Relaxed structures: amorphous SiO2/HfO2 with an oxide layer of 50% Mo and 50% Pa

Each slab has the added oxide between SiO2 below and HfO2 above. Learned potentials melted, quenched and relaxed it. DFT then relaxed only its middle, for up to 12 steps.

A slab (Hf24Mo4O118Pa4Si24), relaxed in r2SCAN:
174
Lattice="10.5 0 0 0 10.5 0 0 0 30" pbc="T T F"
O 10.183 8.895 5.034
O 0.717 1.18 5.257
O 9.416 6.224 5.305
O 10.373 3.712 5.383
O 7.665 4.291 5.654
Si 0.645 10.102 5.729
O 4.187 0.811 5.752
O 5.076 3.48 5.797
Si 9.2 7.764 5.8
O 2.51 2.918 5.934
O 7.568 8.087 5.854
O 2.205 9.547 5.885
Si 9.216 4.729 5.959
Si 0.905 2.618 6.06
O 4.89 8.663 6.207
Si 3.995 2.358 6.326
Si 6.223 4.49 6.402
O 5.842 6.102 6.364
Si 3.746 9.859 6.425
Si 6.169 7.696 6.662
O 10.27 10.38 7.062
O 9.73 7.758 7.335
O 9.373 4.705 7.589
O 0.59 2.769 7.68
O 4.166 2.169 7.946
O 6.368 3.982 7.93
O 3.679 10.112 8.045
Si 9.988 9.17 8.076
O 6.127 0.39 8.227
O 6.428 7.874 8.286
Si 10.389 3.931 8.601
Si 4.596 0.791 8.708
O 0.977 9.071 8.696
O 8.571 9.499 8.753
O 1.084 4.832 9.125
Si 7.406 0.012 9.314
Si 6.047 4.373 9.472
O 7.148 5.542 9.657
Si 6.912 7.153 9.667
O 9.495 3.411 9.805
O 8.309 1.178 10.083
O 4.697 5.091 10.115
O 2.221 2.174 10.218
O 1.839 6.927 10.176
Si 1.307 8.453 10.19
O 4.487 1.074 10.282
O 8.319 7.595 10.28
O 6.141 3.062 10.419
O 6.625 9.813 10.54
Si 1.153 5.514 10.578
O 5.694 7.423 10.703
O 2.426 9.395 10.814
Si 9.153 2.296 10.878
O 10.186 5.872 11.174
O 10.499 8.467 11.188
Si 5.154 2.138 11.344
Si 4.946 6.145 11.36
Si 9.402 7.271 11.415
O 1.702 4.356 11.603
O 0.03 1.936 11.702
Mo 1.893 2.443 11.83
O 3.576 6.669 12.005
Si 6.053 10.057 12.044
O 8.303 3.079 12.071
O 3.998 2.905 12.209
O 6.112 1.191 12.271
Si 2.914 9.74 12.306
O 4.505 9.703 12.289
O 2.309 0.726 12.599
O 5.884 5.698 12.63
O 8.658 7.114 12.84
O 6.865 9.081 13.028
O 2.487 8.575 13.404
Si 3.381 7.184 13.541
O 1.955 3.004 13.86
Mo 8.332 3.192 13.898
Pa 6.877 7.168 13.992
O 4.802 7.626 14.21
O 2.837 5.87 14.297
O 7.725 1.625 14.483
Hf 3.591 4 14.502
O 7.494 4.574 14.497
O 9.932 3.224 14.585
O 4.989 2.531 15.107
O 9.424 6.899 15.455
O 7.39 9.621 15.484
Hf 1.104 2.216 15.576
O 2.285 0.617 15.688
O 9.952 0.665 15.698
Mo 8.267 0.56 16.119
O 4.775 4.854 16.064
O 2.712 3.389 16.226
O 6.475 7.172 16.194
O 1.62 7.872 16.168
Mo 0.252 6.746 16.539
O 0.858 5.103 16.681
O 5.019 0.057 16.763
Pa 2.858 9.609 16.898
O 7.54 1.964 16.99
Pa 5.114 2.522 17.082
Hf 6.28 8.966 17.192
O 0.597 2.548 17.437
Hf 5.073 6.06 17.519
O 4.365 8.106 17.468
O 8.119 10.108 17.793
O 1.056 9.838 17.968
Hf 1.749 3.86 18.249
O 10.15 7.007 18.19
O 5.867 4.469 18.446
O 3.393 2.566 18.477
O 3.224 5.699 18.59
O 6.647 7.282 18.725
O 5.948 1.988 19.044
O 3.433 10.356 18.996
O 6.12 9.729 19.197
Hf 7.676 0.942 19.434
O 10.277 4.49 19.398
O 9.754 1.104 19.517
Hf 0.363 9.655 19.757
Si 4.621 9.71 19.866
O 1.425 7.91 20.071
O 9.246 8.285 20.143
O 1.551 2.894 20.174
Hf 10.27 6.398 20.194
Hf 6.083 3.806 20.339
Hf 3.157 1.678 20.377
O 8.003 2.852 20.402
Hf 3.126 6.634 20.413
O 4.502 8.208 20.41
Hf 10.061 2.776 20.531
Pa 7.2 7.908 20.563
O 1.481 0.274 20.933
O 4.954 5.605 20.911
O 8.277 5.966 20.88
O 4.706 0.306 21.019
O 4.496 3.005 20.953
O 1.472 5.567 20.984
O 7.971 10.273 20.955
O 3.074 1.617 22.57
O 6.574 1.615 22.571
O 10.08 1.619 22.572
O 3.073 6.867 22.569
O 6.577 6.863 22.567
O 10.085 6.869 22.57
O 3.071 4.339 22.767
O 6.573 4.337 22.764
O 10.074 4.34 22.764
O 3.075 9.59 22.77
O 6.574 9.587 22.764
O 10.076 9.59 22.769
Hf 4.822 5.452 23.049
Hf 1.325 0.205 23.057
Hf 4.824 0.203 23.055
Hf 8.324 0.202 23.056
Hf 1.323 5.456 23.053
Hf 8.323 5.452 23.051
Hf 3.07 2.867 24.156
Hf 6.571 2.865 24.155
Hf 10.074 2.869 24.156
Hf 3.075 8.116 24.156
Hf 6.574 8.113 24.154
Hf 10.077 8.118 24.158
O 1.324 1.575 24.529
O 4.822 1.57 24.529
O 8.32 1.57 24.527
O 1.324 6.823 24.529
O 4.825 6.818 24.522
O 8.325 6.82 24.523
O 1.32 4.017 24.582
O 4.822 4.011 24.577
O 8.322 4.013 24.578
O 1.326 9.265 24.586
O 4.826 9.26 24.581
O 8.322 9.262 24.581

A slab (Hf24Mo4O118Pa4Si24), relaxed in r2SCAN:
174
Lattice="10.5 0 0 0 10.5 0 0 0 30" pbc="T T F"
O 1.71 0.561 5.02
O 2.025 3.406 5.147
O 2.77 6.049 5.41
O 9.518 6.581 5.4
O 8.828 3.955 5.459
O 4.935 7.755 5.523
O 2.35 8.626 5.528
O 10.242 9.147 5.494
Si 1.447 2 5.741
O 10.325 1.927 5.864
Si 1.227 9.735 5.863
O 7.623 1.511 5.968
Si 3.375 7.465 5.978
Si 2.111 4.739 6.124
O 7.717 8.217 6.074
Si 8.882 2.516 6.236
Si 9.522 5.212 6.242
Si 9.323 7.994 6.182
Si 6.15 8.318 6.494
O 0.576 4.932 6.622
O 5.924 9.937 6.587
Si 6.875 0.625 7.135
O 2.175 1.933 7.198
O 3.033 4.495 7.419
O 1.116 10.161 7.453
O 8.635 5.38 7.61
O 3.365 7.484 7.604
O 9.944 7.774 7.688
O 8.842 2.826 7.833
O 5.944 7.46 7.874
O 8.086 10.448 7.98
O 5.98 1.523 8.127
Si 1.67 0.915 8.35
Si 8.258 4.146 8.585
Si 4.543 7.228 8.693
O 6.67 3.954 8.808
Si 3.507 4.455 8.931
O 2.989 0.241 9.155
Si 5.827 2.666 9.245
O 4.297 3.109 9.285
O 4.395 5.755 9.319
Si 9.613 7.8 9.277
O 0.832 1.904 9.371
O 7.993 8.104 9.428
Si 8.326 9.732 9.458
O 2.136 4.342 9.744
O 9.935 9.385 9.725
O 4.096 8.357 9.813
O 8.78 4.372 10.046
O 10.216 6.554 10.144
Si 1.399 3.076 10.406
Si 3.485 9.76 10.392
O 6.323 2.223 10.705
O 7.557 10.458 10.655
Si 9.816 5.164 10.959
O 0.347 3.943 11.292
O 2.385 2.246 11.358
O 2.179 9.97 11.392
O 4.672 10.096 11.501
Si 7.162 1.204 11.618
O 8.577 1.843 12.095
Si 2.113 0.896 12.213
O 9.108 5.515 12.341
O 0.608 1.062 12.758
O 6.258 0.867 12.934
Si 4.782 0.151 13.06
O 3.355 0.929 13.249
Si 9.713 1.694 13.226
O 7.227 7.135 13.38
Mo 8.065 5.752 13.879
O 9.866 3.134 13.966
O 9.177 0.55 14.268
O 7.09 4.301 14.297
O 1.664 5.348 14.292
O 4.275 3.556 14.416
O 4.838 9.847 14.483
Mo 0.713 4.038 14.964
O 9.489 5.76 15.019
O 1.764 2.667 15.051
O 7.158 6.278 15.73
O 0.572 7.566 15.752
Mo 8.279 0.55 15.861
Mo 3.815 2.988 15.937
Pa 2.495 7.091 15.896
O 2.73 9.196 15.941
O 7.179 9.723 15.896
Si 4.092 10.071 15.972
O 3.621 1.12 16.126
O 7.697 2.188 16.138
O 4.485 7.186 16.133
Hf 6.955 4.244 16.463
O 0.36 4.399 16.649
O 5.367 2.972 16.811
O 2.942 4.333 16.761
Hf 9.953 6.456 17.076
O 9.389 0.199 17.157
Pa 6.425 7.495 17.174
O 5.017 9.653 17.268
O 8.526 4.89 17.51
O 8.546 7.857 17.474
O 5.688 5.359 17.559
O 1.549 6.446 17.73
Pa 1.802 4.721 19.126
O 6.705 8.677 19.101
O 6.949 0.69 19.212
O 3.601 3.498 19.19
O 6.956 3.495 19.208
O 10.143 6.106 19.178
O 0.094 8.743 19.235
O 3.376 0.76 19.316
O 10.423 3.574 19.272
O 3.602 6.016 19.337
O 3.341 8.745 19.273
Pa 8.76 9.929 19.274
O 0.085 0.764 19.372
O 7 6.119 19.427
Hf 5.045 9.985 19.45
Hf 5.273 4.734 19.565
Hf 8.638 4.676 19.622
Hf 1.733 9.959 19.762
Hf 3.514 2.145 20.801
Hf 6.946 2.073 20.768
Hf 10.487 2.171 20.818
Hf 10.441 7.323 20.812
Hf 3.432 7.379 20.823
O 1.767 3.246 20.899
Hf 6.869 7.418 20.891
O 8.661 8.477 20.882
O 5.144 8.551 21.008
O 8.682 3.19 21.064
O 5.255 3.254 21.065
O 1.63 5.97 21.079
O 5.211 0.713 21.19
O 8.696 0.667 21.178
O 1.676 8.51 21.186
O 1.736 0.737 21.326
O 8.756 5.949 21.312
O 5.228 5.986 21.287
O 3.455 1.848 22.935
O 6.955 1.855 22.94
O 10.449 1.852 22.929
O 3.463 7.096 22.93
O 6.97 7.103 22.934
O 10.454 7.098 22.925
O 3.46 4.569 23.131
O 6.959 4.575 23.137
O 10.459 4.569 23.127
O 3.462 9.821 23.122
O 6.96 9.825 23.13
O 10.456 9.824 23.119
Hf 1.708 0.436 23.408
Hf 5.21 0.439 23.421
Hf 8.708 0.443 23.414
Hf 1.709 5.682 23.412
Hf 5.21 5.687 23.419
Hf 8.712 5.691 23.416
Hf 3.456 3.098 24.523
Hf 6.957 3.105 24.527
Hf 10.455 3.099 24.518
Hf 3.461 8.35 24.513
Hf 6.965 8.353 24.519
Hf 10.46 8.351 24.509
O 1.7 1.802 24.884
O 5.203 1.805 24.896
O 8.708 1.81 24.892
O 1.707 4.246 24.946
O 8.709 4.253 24.948
O 1.709 7.055 24.878
O 5.215 7.056 24.889
O 8.72 7.059 24.891
O 1.711 9.496 24.933
O 5.21 9.496 24.943
O 8.713 9.503 24.941
O 5.204 4.248 24.951

A slab (Hf24Mo4O118Pa4Si24), relaxed in r2SCAN:
174
Lattice="10.5 0 0 0 10.5 0 0 0 30" pbc="T T F"
O 8.546 9.016 5.026
O 9.991 1.163 5.223
O 8.214 6.169 5.255
O 1.482 3.083 5.651
O 9.409 3.753 5.668
Si 7.879 7.685 5.789
Si 9.007 10.452 5.777
O 6.736 4.058 5.851
O 2.165 5.665 5.935
O 6.249 7.796 5.944
O 7.59 0.715 5.994
Si 10.462 2.546 6.012
Si 8.198 4.75 6.098
O 3.49 7.952 6.238
O 4.088 3.887 6.272
Si 2.477 4.132 6.419
O 5.176 10.099 6.46
Si 4.969 8.501 6.683
Si 2.273 7.023 6.833
Si 5.566 3.624 6.9
O 0.841 7.789 6.882
Si 6.334 0.602 7.013
O 9.816 9.944 7.102
O 5.664 2.043 7.213
O 8.616 7.689 7.227
O 10.492 2.224 7.594
Si 10.016 8.405 7.603
O 8.33 4.993 7.715
O 2.137 4.033 8.004
O 5.89 4.426 8.299
O 4.992 8.235 8.271
O 6.987 0.029 8.377
O 2.608 6.528 8.358
Si 7.31 4.896 8.979
O 3.085 9.793 8.984
Si 10.405 1.721 9.103
Si 1.986 5.218 9.077
O 10.003 8.402 9.271
O 8.913 1.305 9.395
O 0.393 5.434 9.369
O 0.924 0.541 9.499
Si 4.255 8.802 9.569
Si 7.593 0.511 9.797
O 3.137 1.981 9.772
Si 2.476 0.494 9.906
O 8.438 4.168 9.968
O 6.814 6.053 9.984
O 0.263 2.942 10.086
Si 10.027 4.376 10.276
O 2.873 4.7 10.313
O 5.131 9.808 10.534
O 3.812 7.645 10.621
O 8.033 9.701 10.61
O 6.735 1.561 10.669
Si 9.246 8.635 10.714
Si 3.28 3.221 10.848
O 4.848 3.294 11.266
O 2.784 0.014 11.434
O 8.553 7.324 11.364
Si 7.22 6.404 11.534
O 10.368 4.745 11.794
Si 5.851 2.175 11.873
O 10.258 9.217 11.886
Si 4.316 10.209 11.916
O 2.317 2.939 12.111
O 5.881 7.027 12.175
Si 4.313 7.458 12.183
O 7.648 5.2 12.528
O 5.002 0.989 12.576
O 4.316 8.945 12.894
O 3.299 6.561 13.011
O 6.702 2.815 13.067
O 1.013 0.809 13.341
Pa 0.763 3.656 13.356
Si 7.737 3.969 13.564
Mo 0.33 9.772 13.601
O 9.187 3.247 13.699
O 1.476 8.459 13.891
O 0.629 5.534 14.204
O 9.031 10.091 14.189
O 3.029 4.366 14.27
Hf 2.223 6.543 14.714
O 6.421 8.218 14.924
O 7.295 4.444 15.077
O 4.16 1.971 15.424
O 1.364 2.859 15.46
O 4.153 6.889 15.623
O 6.99 0.712 15.666
O 0.499 10.102 15.723
Mo 8.702 0.366 15.848
Mo 3.261 3.483 15.79
O 4.083 9.534 16.002
Mo 5.33 8.058 16.174
O 9.434 1.897 16.43
O 1.624 7.643 16.392
O 2.032 5.142 16.535
O 4.597 4.469 16.554
Hf 5.034 0.678 16.819
Hf 6.521 4.468 16.819
O 8.639 9.739 17.166
O 6.311 6.572 17.283
O 6.211 2.481 17.435
Pa 1.629 9.501 17.391
O 2.779 2.696 17.518
O 6.045 9.468 17.461
Pa 0.75 2.875 17.592
O 10.225 4.773 18.118
Hf 1.473 6.295 18.124
O 3.708 0.483 18.31
O 0.749 0.768 18.293
O 0.41 8.186 18.522
O 2.991 7.696 18.613
O 7.473 4.497 18.731
O 8.384 1.026 18.993
O 8.35 7.919 19.013
Hf 7.334 9.699 19.024
O 2.202 4.661 19.066
Hf 6.822 6.544 19.296
Hf 6.863 2.451 19.366
O 5.969 0.629 19.774
O 0.123 2.765 19.853
O 5.067 5.861 19.881
O 5.919 8.299 19.852
O 5.097 2.997 20.04
Pa 9.576 4.595 20.233
Hf 4.012 1.041 20.264
O 0.263 6.308 20.252
Hf 3.997 7.838 20.331
Hf 9.822 0.908 20.413
Hf 3.651 4.449 20.376
Hf 9.862 8.154 20.375
O 0.41 9.814 20.606
O 3.289 9.715 20.827
O 2.809 2.587 20.909
O 8.226 2.831 20.885
O 8.137 6.136 20.873
O 8.368 9.745 20.866
O 2.884 6.284 21.006
O 4.175 0.972 22.527
O 9.427 0.974 22.536
O 4.173 4.476 22.529
O 9.424 4.477 22.536
O 4.175 7.975 22.528
O 9.426 7.973 22.535
O 1.647 0.979 22.727
O 6.899 0.981 22.727
O 1.645 4.479 22.724
O 6.898 4.481 22.727
O 1.648 7.978 22.726
O 6.899 7.98 22.729
Hf 2.761 2.73 23.012
Hf 8.013 2.73 23.019
Hf 2.762 6.229 23.012
Hf 8.014 6.23 23.021
Hf 2.763 9.729 23.013
Hf 8.014 9.73 23.02
Hf 0.179 0.978 24.119
Hf 5.426 0.978 24.113
Hf 0.179 4.478 24.118
Hf 5.426 4.479 24.113
Hf 0.178 7.978 24.118
Hf 5.426 7.979 24.114
O 1.324 2.73 24.54
O 4.131 2.727 24.483
O 6.572 2.729 24.541
O 9.383 2.73 24.492
O 1.326 6.228 24.539
O 4.133 6.23 24.484
O 6.573 6.229 24.541
O 9.384 6.23 24.494
O 1.325 9.73 24.539
O 4.133 9.727 24.485
O 6.573 9.731 24.54
O 9.385 9.726 24.493

A slab (Hf24Mo4O118Pa4Si24), relaxed in r2SCAN:
174
Lattice="10.5 0 0 0 10.5 0 0 0 31" pbc="T T F"
O 1.194 2.421 5.491
O 9.444 0.815 5.85
O 3.773 2.955 5.916
O 1.853 4.984 5.873
O 1.628 7.661 5.968
O 5.391 8.342 6.124
O 7.312 9.922 6.149
Si 2.246 3.444 6.208
O 3.962 6.274 6.195
O 5.031 0.62 6.265
Si 0.433 1.247 6.312
O 1.341 10.381 6.269
O 9.752 8.802 6.439
Si 2.404 6.354 6.563
O 6.418 5.698 6.696
Si 0.856 8.887 6.707
Si 5.823 9.786 6.738
Si 8.786 10.09 6.702
Si 4.861 2.137 6.823
O 6.269 3.005 6.835
Si 5.295 6.881 6.838
Si 6.443 4.4 7.688
O 0.125 1.775 7.816
O 2.088 3.343 7.807
O 2.34 6.485 8.193
O 1.108 8.76 8.304
O 8.699 10.322 8.317
O 4.353 1.982 8.374
O 5.27 7.155 8.44
O 5.719 9.681 8.367
O 5.158 4.375 8.683
O 7.704 4.504 8.719
Si 0.986 2.712 8.796
Si 1.553 7.498 9.206
Si 5.941 8.342 9.296
O 0.121 3.906 9.443
Si 4.581 3.094 9.518
O 7.537 8.289 9.554
O 0.348 6.627 9.796
Si 8.326 9.715 9.753
O 1.431 1.668 9.939
O 3.244 3.614 10.24
Si 7.886 4.438 10.364
O 2.502 8.023 10.384
O 7.402 0.312 10.519
Si 0.18 5.166 10.45
O 5.548 2.349 10.592
O 9.62 9.339 10.636
O 8.054 2.869 10.744
O 5.25 8.637 10.738
O 9.167 5.206 10.963
Si 6.962 1.747 11.126
O 6.697 5.143 11.256
Si 1.56 1.189 11.465
O 1.36 4.905 11.534
O 2.622 10.458 11.492
Si 2.602 3.866 11.708
Si 2.417 8.869 11.749
O 0.182 0.661 12.124
Si 10.155 9.621 12.135
O 2.066 2.453 12.324
Si 5.166 8.539 12.359
O 0.958 8.663 12.436
O 6.891 1.588 12.733
O 3.779 4.296 12.667
O 3.581 8.353 12.748
Si 6.694 5.785 12.762
O 5.96 7.219 12.774
O 5.647 9.858 13.17
O 8.216 6.057 13.326
O 9.064 9.356 13.261
Si 6.239 0.687 13.906
O 6.02 4.841 13.88
O 9.867 4.128 14.354
O 2.784 5.603 14.607
Pa 4.282 3.885 14.701
O 5.279 1.667 14.807
Mo 9.119 5.547 14.865
O 7.271 0.27 15.119
O 10.22 7.006 15.176
O 7.223 7.9 15.307
Pa 8.822 9.064 15.373
Pa 2.359 7.107 15.767
O 7.76 5.341 15.99
O 4.336 7.713 16.126
O 10.454 10.088 16.11
O 3.041 3.279 16.17
O 4.888 5.101 16.436
Hf 6.071 6.737 16.517
Hf 6.421 1.436 16.826
O 8.362 2.336 16.887
O 10.234 4.582 16.892
O 2.464 5.801 17.414
O 1.573 8.212 17.369
O 5.493 2.98 17.526
O 9.145 8.509 17.525
O 4.499 0.426 17.628
Mo 9.374 3.456 17.878
Hf 3.803 4.025 17.911
O 1.732 0.301 18
Mo 0.035 9.561 17.995
O 7.096 0.296 18.2
O 6.667 7.191 18.249
O 8.127 4.362 18.737
O 9.746 0.307 18.815
Mo 3.249 0.476 18.837
O 3.258 2.317 19.108
O 10.378 2.819 19.242
Pa 2.269 7.061 19.339
O 3.879 5.442 19.425
O 3.264 9.079 19.437
O 0.531 8.68 19.641
O 0.835 5.72 19.783
O 5.817 2.14 20.047
O 5.768 9.101 19.964
Hf 6.953 0.323 20.172
Hf 7.067 7.462 20.196
O 6.354 5.517 20.34
Hf 7.185 3.652 20.466
O 8.248 1.759 20.774
O 8.202 9.336 20.75
O 3.444 0.477 20.875
O 8.891 6.965 20.884
Hf 10.098 2.248 21.35
O 3.397 7.238 21.271
O 8.838 4.064 21.449
Hf 4.594 5.515 21.415
Hf 10.014 8.942 21.427
Hf 4.428 9.086 21.387
Hf 4.41 2.206 21.499
O 3.459 3.883 21.544
Hf 10.229 5.565 21.456
O 0.298 0.338 21.791
O 5.864 7.445 21.92
O 5.77 0.289 21.956
O 0.743 3.783 21.966
O 5.915 3.753 22.03
O 0.686 7.359 21.995
O 4.675 2.086 23.585
O 9.925 2.087 23.583
O 4.674 5.589 23.583
O 9.924 5.589 23.582
O 4.673 9.087 23.582
O 9.924 9.09 23.581
O 1.953 2.08 23.779
O 7.202 2.082 23.78
O 1.952 5.579 23.779
O 7.203 5.58 23.781
O 1.952 9.08 23.779
O 7.202 9.08 23.778
Hf 0.839 0.331 24.068
Hf 6.089 0.33 24.067
Hf 0.84 3.83 24.067
Hf 6.09 3.832 24.068
Hf 0.84 7.331 24.065
Hf 6.09 7.33 24.067
Hf 3.425 2.079 25.169
Hf 8.676 2.081 25.169
Hf 3.425 5.58 25.168
Hf 8.676 5.58 25.167
Hf 3.425 9.079 25.167
Hf 8.675 9.08 25.168
O 4.721 0.332 25.539
O 9.971 0.335 25.541
O 4.72 3.834 25.54
O 9.971 3.836 25.537
O 4.721 7.335 25.54
O 9.971 7.335 25.538
O 2.28 0.329 25.593
O 7.53 0.33 25.592
O 2.279 3.829 25.593
O 7.53 3.83 25.596
O 2.28 7.329 25.591
O 7.531 7.33 25.593

A slab (Hf24Mo4O118Pa4Si24), relaxed in r2SCAN:
174
Lattice="10.5 0 0 0 10.5 0 0 0 30" pbc="T T F"
O 4.05 3.231 5.171
O 6.595 4.036 5.244
O 1.349 4.02 5.423
O 7.47 6.649 5.434
O 6.12 1.372 5.58
O 5.039 7.69 5.589
O 3.249 5.728 5.654
Si 5.555 2.891 5.756
O 9.084 4.483 5.842
O 6.96 9.418 5.791
Si 2.902 4.169 5.904
Si 7.578 5.099 6.008
Si 6.583 7.89 6.07
O 8.576 0.774 6.262
Si 0.034 3.964 6.408
Si 3.808 7.034 6.418
Si 7.029 0.372 6.517
O 2.605 8.134 6.527
O 0.008 2.388 6.796
O 0.534 10.145 6.76
Si 9.966 0.881 7.072
O 5.448 2.96 7.362
Si 1.488 8.949 7.413
O 2.979 3.756 7.495
O 6.995 5.216 7.543
O 0.316 5.029 7.599
O 6.71 7.757 7.695
O 4.504 6.445 7.792
O 0.514 7.755 7.969
O 6.599 0.377 8.141
Si 4.164 3.02 8.319
Si 6.077 6.374 8.261
O 2.411 9.719 8.499
O 9.461 0.794 8.602
Si 0.559 6.25 8.61
O 3.743 1.508 8.727
Si 2.619 0.561 9.384
O 1.346 1.548 9.443
O 1.978 6.233 9.407
O 4.442 3.817 9.665
Si 6.412 0.366 9.789
Si 10.267 1.617 9.77
O 9.793 3.18 9.82
O 9.957 5.916 9.757
O 6.156 6.148 9.84
O 5.385 9.634 10.055
O 5.838 1.763 10.429
Si 9.627 4.594 10.638
O 3.652 7.798 10.729
O 7.691 0.069 10.762
O 3.035 10.444 10.826
Si 2.501 6.673 10.874
Si 4.926 2.992 10.991
O 10.118 0.814 11.147
O 8.101 4.84 11.079
Si 4.169 9.293 11.059
Si 6.608 5.403 11.182
O 5.778 4.148 11.744
O 2.971 5.36 11.685
O 1.297 7.345 11.796
Si 8.709 0.592 11.933
O 3.658 2.587 11.893
O 10.47 4.444 12.022
O 6.435 6.586 12.329
O 8.345 2.061 12.506
O 4.649 9.38 12.61
Pa 2.184 3.799 12.944
O 8.998 10.073 13.173
Si 1.466 7.557 13.386
O 0.69 2.587 13.637
Hf 9.323 3.341 13.63
O 2.451 8.716 13.769
O 7.992 5.006 13.918
O 1.862 6.07 14.1
Mo 6.911 6.356 14.092
Mo 4.036 9.842 14.344
O 5.12 0.689 14.395
O 0.078 7.572 14.356
O 6.453 3.041 14.5
O 7.769 7.773 14.598
O 3.19 3.532 14.695
O 10.239 4.832 15.084
O 5.518 6.129 15.124
O 2.744 0.286 15.237
Si 0.596 6.175 15.215
O 7.296 0.248 15.3
O 8.842 2.419 15.341
Pa 9.118 9.593 15.272
O 4.662 8.705 15.546
Mo 6.572 1.869 15.712
O 0.353 10.485 16.199
O 5.017 2.089 16.606
Hf 3.333 3.265 16.648
Si 1.904 0.142 16.667
O 1.031 6.616 16.673
O 3.698 5.303 16.915
Hf 4.595 7.069 16.914
O 7.826 4.953 16.967
O 8.392 9.078 16.998
Pa 9.434 3.631 17.128
O 1.377 3.94 17.11
O 2.311 1.564 17.384
O 7.5 2.162 17.404
O 2.462 9.375 17.488
O 6.269 7.077 17.783
Pa 1.802 5.507 18.457
O 9.886 5.092 18.604
O 10.251 2.447 18.695
O 3.55 7.28 18.72
O 6.282 0.333 18.759
O 3.429 3.572 18.79
Hf 7.527 5.662 18.832
O 8.612 7.363 18.993
Hf 7.494 9.06 19
O 8.679 0.275 19.142
O 7.989 3.627 19.221
Mo 7.303 1.712 19.302
O 1.305 0.273 19.428
O 0.951 7.168 19.44
Hf 1.837 2.234 19.5
Hf 2.068 8.903 19.474
O 5.795 5.38 19.96
O 1.196 4.212 20.059
O 6.089 8.342 20.139
O 5.971 2.402 20.239
Hf 9.743 3.662 20.471
Hf 10.094 0.297 20.649
Hf 4.465 3.798 20.562
Hf 4.63 7.165 20.563
Hf 9.783 7.397 20.626
O 3.333 8.745 20.944
O 0.546 9.004 20.914
O 8.538 9.013 20.94
O 8.445 1.897 20.95
O 3.211 2.21 20.968
O 3.374 5.485 20.989
O 8.764 5.53 20.957
O 0.487 2.042 21.079
O 4.462 0.237 22.675
O 9.71 0.238 22.669
O 4.459 3.733 22.676
O 9.708 3.735 22.671
O 4.457 7.232 22.67
O 9.706 7.233 22.664
O 1.932 0.236 22.869
O 7.179 0.233 22.866
O 1.929 3.734 22.87
O 7.178 3.732 22.869
O 1.925 7.234 22.859
O 7.176 7.233 22.858
Hf 8.293 5.484 23.148
Hf 8.293 8.983 23.146
Hf 3.046 1.986 23.16
Hf 8.294 1.983 23.153
Hf 3.042 5.486 23.154
Hf 3.043 8.983 23.151
Hf 0.456 0.233 24.256
Hf 5.707 0.231 24.26
Hf 0.454 3.734 24.259
Hf 5.706 3.732 24.261
Hf 0.454 7.234 24.251
Hf 5.706 7.231 24.254
O 4.408 1.986 24.64
O 9.657 1.986 24.631
O 4.407 5.487 24.631
O 9.655 5.489 24.627
O 4.409 8.982 24.626
O 9.658 8.985 24.621
O 1.599 1.984 24.683
O 6.851 1.98 24.68
O 1.598 5.487 24.677
O 6.851 5.484 24.675
O 1.6 8.981 24.676
O 6.852 8.979 24.676
